Relaxed structures: amorphous Si49B21Na15Ti15 oxide

A learned potential made each cell by melting and quenching, and DFT then relaxed it at 0 K.

A cell of the glass, with its volume free (B8Na6O63Si18Ti6), relaxed in r2SCAN+rVV10:
101
Lattice="10.9735 0 0 0 10.9735 0 0 0 10.9735" pbc="T T T"
O 4.531 3.43 0.226
O 8.164 10.12 0.175
Si 9.444 0.085 0.366
O 1.886 2.471 0.366
Ti 4.182 5.437 0.446
B 7.319 8.947 0.465
O 9.009 3.297 0.647
O 3.372 7.027 0.804
Si 9.535 4.817 0.897
O 6.016 9.462 0.959
O 5.415 1.022 1.241
B 2.412 10.437 1.269
O 7.869 8.031 1.444
Si 4.987 2.566 1.525
O 0.09 4.731 1.505
O 2.905 9.281 1.747
O 9.734 0.732 1.83
Si 2.155 2.013 1.884
O 8.705 5.585 1.994
Si 5.987 10.68 2.03
O 1.914 0.433 2.084
O 6.17 3.428 2.268
O 3.632 2.402 2.433
O 4.317 5.207 2.36
Si 7.937 6.885 2.553
O 7.386 0.188 2.653
O 1.108 2.705 2.92
Si 0.576 4.235 2.97
O 6.533 6.195 3.022
Si 5.708 4.789 3.077
Na 3.953 7.84 3.1
Si 8.893 0.398 3.181
O 1.718 5.259 3.447
O 5.189 10.13 3.36
O 9.453 9.946 3.717
O 8.719 7.431 3.864
O 10.383 4.214 4.073
O 8.949 1.462 4.394
B 2.641 5.323 4.442
O 5.631 4.289 4.611
Si 8.731 8.84 4.657
O 2.97 6.594 4.896
Si 5.839 10.16 4.886
Na 1.11 1.548 5.009
O 7.191 9.242 4.957
O 3.129 4.208 5.071
O 6.223 0.713 5.241
B 10.329 4.415 5.413
Ti 7.724 1.618 5.848
Si 4.589 4.073 5.822
O 4.741 9.429 5.824
O 9.463 5.325 5.905
O 9.597 8.791 6.024
O 1.092 8.014 6.114
O 0.19 3.709 6.29
O 7.003 5.953 6.31
Si 2.337 7.023 6.37
O 0.699 10.642 6.356
O 4.702 2.627 6.508
O 7.805 3.388 6.493
Si 0.071 9.149 6.685
O 2.602 1.126 6.794
Si 8.161 4.929 6.791
O 4.839 5.242 6.955
O 1.836 5.63 7.004
B 5.899 6.104 7.101
O 8.29 0.71 7.159
O 3.475 7.649 7.275
B 1.709 0.146 7.368
Si 4.048 1.492 7.497
Si 0.871 4.505 7.604
Ti 4.153 9.332 7.592
O 4.927 0.149 7.799
O 2.486 9.946 7.872
Na 10.154 1.64 7.983
O 5.992 7.108 8.035
O 10.816 9.042 8.294
O 8.415 5.294 8.359
O 1.589 3.389 8.497
O 10.786 5.324 8.498
O 0.999 0.552 8.577
Na 9.071 7.588 8.893
O 3.938 2.186 8.953
Na 7.031 0.133 9.052
B 9.563 4.874 9.147
O 9.562 3.405 9.3
O 4.617 8.63 9.527
Si 5.842 7.504 9.594
Ti 0.976 9.972 9.552
Ti 2.789 3.195 9.909
O 1.75 8.238 10.013
O 7.161 8.288 10.097
O 2.855 5.006 10.218
O 9.169 1.324 10.277
B 9.244 2.694 10.412
O 9.572 5.588 10.454
Na 0.964 6.205 10.464
O 5.572 6.197 10.503
O 2.51 10.525 10.844
Ti 3.212 8.61 10.919
O 10.754 10.253 10.868

A cell of the glass, with its volume free (B8Na6O63Si19Ti5), relaxed in r2SCAN+rVV10:
101
Lattice="11.015 0 0 0 11.015 0 0 0 11.015" pbc="T T T"
O 8.623 4.018 0.205
O 9.398 6.285 0.345
B 4.738 6.762 0.27
Na 7.763 1.511 0.512
O 7.898 8.505 0.474
O 0.477 0.861 0.615
O 10.785 9.335 0.606
B 8.454 5.356 0.695
O 3.015 1.075 0.774
B 6.709 8.033 0.804
O 0.971 5.681 0.986
O 1.449 3.13 1.056
O 4.93 5.749 1.14
Si 3.342 10.524 1.114
O 4.929 10.322 1.169
O 7.308 5.697 1.291
Ti 9.02 9.707 1.432
Si 1.6 1.569 1.493
Si 1.325 4.449 1.985
O 7.339 10.604 2.013
O 6.205 8.216 2.135
O 5.884 3.769 2.334
Si 5.99 9.84 2.293
Si 6.018 5.423 2.423
Na 0.835 8.774 2.501
O 2.671 10.194 2.548
O 9.678 0.064 2.631
O 2.788 4.688 2.595
O 7.831 2.06 2.772
O 9.314 8.532 2.996
O 1.727 1.348 3.078
O 0.276 4.265 3.195
Si 6.413 2.624 3.337
O 5.273 1.489 3.44
Si 8.829 0.998 3.583
O 4.799 5.973 3.561
B 2.185 0.074 3.675
O 7.161 5.687 3.677
O 5.402 9.95 3.82
Si 3.292 5.51 3.869
O 2.249 6.769 4.163
Na 5.904 7.715 4.329
O 1.107 10.376 4.286
O 9.896 1.956 4.355
Si 4.847 0.332 4.49
Si 9.48 8.311 4.562
O 3.263 0.281 4.701
Ti 10.72 3.447 4.749
O 10.624 7.117 4.707
O 7.922 0.354 4.795
O 6.718 3.201 4.826
Ti 7.62 4.739 5.123
O 3.22 4.543 5.185
Si 1.106 7.045 5.33
O 8.026 7.979 5.308
O 9.392 4.485 5.377
O 10.069 9.506 5.516
Si 0.627 9.888 5.736
O 5.593 0.502 5.942
O 1.424 8.462 6.04
O 0.813 2.972 6.103
Si 7.218 0.383 6.249
O 1.23 5.807 6.373
Si 2.64 5.013 6.628
O 6.937 5.403 6.648
O 5.716 7.972 6.644
Si 7.34 8.399 6.739
O 7.427 9.968 7.003
O 0.992 10.842 6.964
O 3.704 6.112 7.145
Na 3.357 10.856 7.228
O 7.718 1.534 7.285
B 1.379 2.82 7.325
O 9.948 0.844 7.607
O 2.379 3.779 7.669
Si 4.698 7.231 7.736
O 7.966 7.469 7.918
B 0.294 0.566 8.036
B 8.935 1.631 7.963
Si 7.193 6.038 8.102
O 1.097 1.848 8.22
O 3.771 8.385 8.4
O 5.703 6.347 8.694
O 4.225 1.01 8.904
O 9.04 2.576 8.986
O 7.963 5.007 9.038
O 0.351 10.795 9.264
B 5.195 1.514 9.524
O 10.591 4.723 9.529
Si 9.124 4.022 9.639
O 0.977 7.42 9.63
Na 2.51 2.283 9.849
Ti 2.614 8.162 9.851
O 6.076 2.119 10.19
Ti 0.007 6.178 10.572
O 3.503 6.843 10.669
Si 10.73 10.734 10.742
Na 6.064 4.21 10.799
O 5.729 7.637 10.935
O 9.139 10.973 10.916
O 2.709 9.553 10.989

A cell of the glass, with its volume free (B7Na5O61Si18Ti6), relaxed in r2SCAN+rVV10:
97
Lattice="10.815 0 0 0 10.815 0 0 0 10.815" pbc="T T T"
Na 7.381 1.874 0.041
B 1.065 2.372 0.03
O 0.368 1.221 0.649
Na 3.907 5.033 0.582
Si 1.395 6.71 0.596
B 5.663 10.064 0.615
O 2.156 2.7 0.906
O 1.946 9.603 0.945
Si 7.406 6.346 1.115
O 4.618 9.34 1.098
Si 3.4 1.73 1.204
Ti 9.64 4.076 1.158
O 6.347 0.202 1.367
O 2.734 6.823 1.53
O 6.095 5.535 1.677
O 8.691 5.618 1.746
O 7.302 7.865 1.741
O 0.463 7.253 1.879
Si 3.243 9.677 1.904
O 8.76 2.682 2.008
O 4.416 2.76 1.971
O 3.312 0.463 2.238
Na 10.168 9.286 2.423
O 0.027 4.342 2.459
Si 6.891 0.115 2.906
O 8.552 0.061 2.939
Si 1.84 7.364 2.963
O 2.926 8.676 3.128
O 4.19 4.963 3.29
Si 5.749 5.41 3.303
Si 6.933 8.118 3.311
Si 3.841 3.376 3.395
Na 9.766 6.326 3.534
O 6.244 9.567 3.492
Ti 8.722 1.847 3.576
O 2.262 3.122 3.572
O 6.742 1.515 3.672
O 1.792 5.943 3.838
O 6.001 6.931 3.869
Ti 0.982 4.363 4.096
O 0.793 8.141 4.145
O 8.412 8.132 4.056
O 6.513 4.325 4.179
O 10.326 2.188 4.549
O 4.462 2.643 4.69
O 10.039 4.695 5.037
O 8.122 2.764 5.267
Ti 6.141 2.841 5.426
Na 2.437 1.926 5.602
Si 9.642 3.266 5.648
Si 8.528 8.393 5.691
Ti 0.878 8.217 5.924
O 7.429 9.53 5.949
O 1.46 3.98 5.969
O 9.995 8.844 6.177
O 6.094 1.129 6.275
O 8.308 6.905 6.277
O 2.043 9.543 6.515
O 1.151 6.604 6.683
O 5.623 3.896 6.891
Si 6.83 10.687 6.934
Si 1.625 5.089 7.147
O 9.788 2.892 7.22
O 3.256 5.186 7.308
B 7.651 6.354 7.331
O 0.38 0.447 7.493
O 8.18 0.446 7.65
O 6.449 6.91 7.638
Si 1.847 10.596 7.719
O 3.05 0.919 7.787
O 5.824 9.815 7.876
Si 4.519 4.428 7.951
Ti 9.702 1.29 8.065
O 8.243 5.357 8.054
O 0.88 4.626 8.491
B 5.579 6.79 8.687
O 3.999 3.178 8.862
O 5.08 5.549 9.041
B 5.697 9.215 9.085
Si 3.146 1.839 9.17
O 1.919 9.905 9.162
O 5.178 7.949 9.296
O 1.587 2.005 9.521
Si 8.507 5.232 9.646
O 9.431 1.158 9.876
B 0.499 4.739 9.851
O 10.059 5.534 10.086
O 1.069 7.732 10.192
O 6.122 9.957 10.161
O 7.561 6.435 10.322
O 8.17 3.88 10.426
Si 1.131 9.311 10.416
O 3.904 1.216 10.52
O 0.118 3.463 10.595
O 10.45 9.947 10.612
B 10.343 0.528 10.68
O 1.552 5.3 10.685

A cell of the glass, with its volume free (B8Na6O61Si18Ti5), relaxed in r2SCAN+rVV10:
98
Lattice="11.1479 0 0 0 11.1479 0 0 0 11.1479" pbc="T T T"
O 1.202 4.06 0.04
Ti 0.398 0.504 0.139
O 10.511 1.96 0.2
O 7.643 10.022 0.167
Si 2.66 9.297 0.28
O 2.122 10.75 0.701
O 4.333 3.094 1.127
B 8.146 10.127 1.427
Si 8.164 3.764 1.534
O 2.949 8.35 1.566
O 9.733 3.988 1.694
Na 9.699 6.836 1.95
O 9.158 9.3 1.861
O 11.104 11.094 1.976
O 7.252 5.006 2.106
O 7.594 2.484 2.328
O 7.629 11.037 2.301
Si 3.948 3.752 2.522
O 2.618 4.705 2.589
Si 10.52 9.764 2.637
O 0.276 8.41 2.652
Na 2.333 0.354 2.925
O 5.156 4.563 3.21
B 6.453 4.997 3.229
Ti 2.061 8.227 3.162
Si 7.644 1.179 3.252
O 3.532 2.465 3.484
O 8.716 7.017 4.013
O 6.257 1.188 4.123
Si 2.065 5.196 4.06
O 2.416 9.561 4.141
O 10.209 10.107 4.217
O 8.92 1.239 4.273
O 0.467 4.988 4.315
O 2.462 6.733 4.284
O 6.945 5.404 4.433
B 8.298 5.891 4.513
B 2.932 2.781 4.67
Si 10.042 0.354 5.048
O 0.3 1.199 5.037
O 2.748 4.08 5.076
O 9.088 5.001 5.263
O 2.525 1.776 5.483
Na 9.422 8.457 5.538
Si 10.649 5.213 5.608
Si 6.079 0.781 5.675
B 1.264 1.449 5.962
O 7.307 10.928 6.033
Na 3.087 8.53 6.098
O 4.739 11.05 6.05
O 10.931 6.769 6.151
Na 5.959 4.633 6.487
O 5.987 2.137 6.624
O 9.79 11.01 6.572
O 10.988 4.172 6.835
O 1.13 1.394 7.304
Na 3.225 3.085 7.536
O 3.98 5.149 7.47
O 2.003 7.007 7.565
Ti 8.258 10.995 7.627
Si 0.373 6.98 7.677
Si 4.681 10.861 7.684
O 4.436 9.284 7.981
O 3.502 0.711 8.204
B 10.72 4.472 8.194
O 6.105 0.114 8.336
O 10.973 8.337 8.349
Si 3.15 6.097 8.403
O 1.545 10.174 8.356
Si 1.893 0.597 8.512
O 8.272 1.437 8.464
Ti 6.574 2.042 8.465
O 6.933 3.868 8.511
O 10.815 5.812 8.513
O 8.357 9.556 8.706
O 10.429 3.604 9.161
O 4.086 7.1 9.262
Si 4.748 8.536 9.436
Si 0.592 9.325 9.387
O 2.129 5.427 9.499
O 7.809 5.947 9.744
O 6.313 8.391 9.753
O 1.468 1.226 9.891
O 5.481 2.145 9.98
O 3.206 3.435 9.99
Si 7.051 4.558 9.972
Si 7.796 8.943 10.1
O 10.789 10.335 10.227
B 2.154 4.31 10.259
B 8.907 6.451 10.43
O 1.564 8.548 10.431
O 5.536 4.69 10.579
O 8.856 7.823 10.612
O 4.05 9.423 10.58
Si 4.652 3.316 10.7
O 9.851 5.705 11.002
O 7.895 3.644 11.058
Ti 10.546 3.81 11.068

A cell of the glass, with its volume free (B8Na6O63Si18Ti6), relaxed in r2SCAN+rVV10:
101
Lattice="11.1583 0 0 0 11.1583 0 0 0 11.1583" pbc="T T T"
B 9.993 7.589 0.13
O 6.113 8.464 0.097
Si 5.71 0.992 0.433
B 10.303 9.958 0.419
O 10.449 6.21 0.544
Si 7.163 7.3 0.48
O 4.151 1.384 0.646
O 8.656 7.8 0.626
B 7.317 3.113 0.716
O 10.832 8.676 0.682
Si 2.702 6.654 1.23
O 10.522 11.004 1.182
O 6.318 3.913 1.406
O 10.962 3.982 1.429
O 4.035 5.795 1.489
O 2.844 8.265 1.527
O 3.302 10.549 1.546
B 3.491 0.753 1.677
O 8.199 2.392 1.675
Si 11.11 5.553 1.869
O 6.686 6.645 1.898
O 6.239 0.705 1.974
O 1.484 6.011 2.094
Na 10.59 1.808 2.188
B 3.445 9.335 2.196
Ti 5.599 5.269 2.262
O 3.013 1.508 2.703
Si 7.407 1.493 2.796
Na 11.054 9.536 2.9
O 10.329 5.97 3.213
O 8.438 0.422 3.405
O 3.985 9.152 3.413
O 2.643 3.962 3.738
Si 3.033 2.413 4.047
O 6.925 2.424 4.025
O 5.636 4.755 4.078
O 3.201 6.659 4.227
O 0.799 7.924 4.24
O 10.806 0.566 4.314
O 1.789 10.281 4.27
Si 11.058 6.605 4.529
Ti 2.603 8.52 4.543
Si 9.292 0.056 4.729
Si 2.515 5.279 4.707
O 4.472 2.43 4.788
Si 5.837 3.312 4.823
Si 1.108 0.332 5.039
O 1.922 1.731 4.999
O 9.256 9.646 5.022
O 0.942 5.478 5.091
O 9.893 7.061 5.525
Na 5.127 6.555 5.748
O 8.801 0.976 5.953
O 3.362 4.934 6.085
O 2.81 8.618 6.274
O 6.292 3.63 6.356
Ti 8.808 8.304 6.375
O 6.973 8.511 6.415
O 0.804 0.002 6.608
Na 0.624 8.374 6.882
O 10.417 2.628 7.349
B 2.758 4.636 7.285
Si 9.13 1.65 7.372
O 1.778 3.72 7.365
O 4.875 8.254 7.361
B 6.97 3.499 7.54
B 6.174 8.677 7.515
O 9.762 9.254 7.646
O 8.611 6.957 7.709
O 7.82 2.479 7.816
O 2.985 10.477 7.939
O 0.158 6.356 7.988
Si 3.445 8.868 7.986
Si 1.552 0.017 8.061
O 3.101 5.38 8.39
O 9.363 0.508 8.489
Ti 0.608 2.951 8.543
O 6.793 4.439 8.538
Si 9.855 6.586 8.638
O 2.194 7.959 8.551
O 1.626 1.466 8.747
O 6.605 9.238 8.696
Si 10.041 10.238 8.889
O 0.531 10.294 9.005
Ti 1.717 6.264 9.136
O 9.296 5.148 9.318
O 4.136 9.09 9.592
O 0.738 4.528 9.746
Si 7.709 4.921 9.781
O 10.133 7.599 9.85
Si 5.648 9.411 10.032
O 10.505 2.529 10.114
O 7.017 6.207 10.419
O 9.5 10.083 10.397
O 5.874 10.914 10.583
Na 1.939 9.127 10.692
Na 8.832 1.074 10.786
Ti 10.407 4.128 10.781
O 2.207 6.625 10.853
O 6.659 2.149 10.991
O 8.198 3.925 11.003

A cell of the glass, with its volume free (B7Na5O61Si18Ti6), relaxed in r2SCAN+rVV10:
97
Lattice="10.9187 0 0 0 10.9187 0 0 0 10.9187" pbc="T T T"
O 9.862 1.963 0.105
Si 6.914 4.307 0.118
O 6.646 5.867 0.41
O 8.25 8.061 0.408
Ti 9.679 9.281 0.536
Si 6.799 7.451 0.652
O 3.034 8.853 0.947
Si 2.055 10.141 0.941
O 5.369 10.782 0.884
Na 4.011 1.791 1.072
O 0.47 10.009 1.086
Si 0.171 4.119 1.306
Ti 4.801 9.274 1.428
O 7.173 3.528 1.511
O 1.362 2.947 1.56
Na 7.331 0.638 1.77
O 0.852 5.515 1.827
O 6.156 8.038 2.018
O 2.619 0.151 2.211
Na 10.204 1.274 2.216
O 9.872 3.692 2.29
O 10.216 7.984 2.294
O 9.118 10.285 2.54
O 8.462 5.843 2.896
Ti 8.157 3.917 3.022
Si 1.683 2.685 3.135
O 4.395 9.795 3.239
B 3.286 10.564 3.341
O 3.283 2.539 3.448
Si 1.145 5.63 3.416
Si 9.516 6.901 3.383
Si 9.924 9.24 3.41
O 7.994 2.004 3.513
O 2.544 6.33 3.742
O 0.64 1.753 3.912
O 1.27 4.091 3.932
O 6.726 4.409 4.189
O 10.798 6.288 4.172
Na 6.521 8.447 4.207
O 0.338 9.601 4.246
O 8.945 8.188 4.294
O 2.697 10.839 4.547
B 8.351 2.189 4.814
O 9.276 3.186 5.049
O 5.233 6.662 4.971
Si 3.623 2.799 5.071
O 4.279 4.297 5.184
Si 5.71 5.087 5.202
Ti 3.38 6.88 5.241
Si 1.655 9.791 5.195
O 2.56 8.457 5.379
O 4.82 1.768 5.47
Ti 0.352 2.875 5.529
O 7.674 1.556 5.862
O 2.27 2.613 5.902
O 0.429 4.505 6.392
Ti 6.056 1.201 6.61
O 10.631 1.543 6.574
O 6.387 5.072 6.698
O 1.218 10.256 6.652
O 3.016 6.167 6.836
O 5.696 10.354 6.972
Na 8.29 3.335 7.311
O 8.346 6.063 7.412
Si 0.336 0.392 7.497
B 6.984 6.031 7.484
B 9.36 6.901 7.844
B 4.643 10.013 7.79
O 9.179 8.252 7.885
Si 0.268 4.855 7.955
O 3.727 0.05 8.132
O 5.877 2.247 8.09
O 10.561 6.349 8.133
O 4.165 4.205 8.161
O 4.488 8.741 8.237
O 10.096 10.419 8.17
Si 3.139 5.445 8.279
O 6.292 6.817 8.343
O 1.338 1.132 8.539
O 10.203 3.67 8.461
B 9.915 9.145 8.637
O 1.696 4.91 8.733
Si 4.844 3.058 9.045
Si 5.048 7.518 9.109
Si 2.774 0.822 9.186
O 8.686 1.796 9.169
O 3.824 6.486 9.331
O 3.642 2.13 9.634
Si 9.553 3.245 9.917
O 10.399 8.795 9.862
O 8.149 4.138 10.028
B 9.086 1.077 10.252
O 5.576 3.639 10.369
O 5.63 8.087 10.527
O 2.482 0.097 10.571
O 10.612 4.296 10.732
O 8.778 10.76 10.747
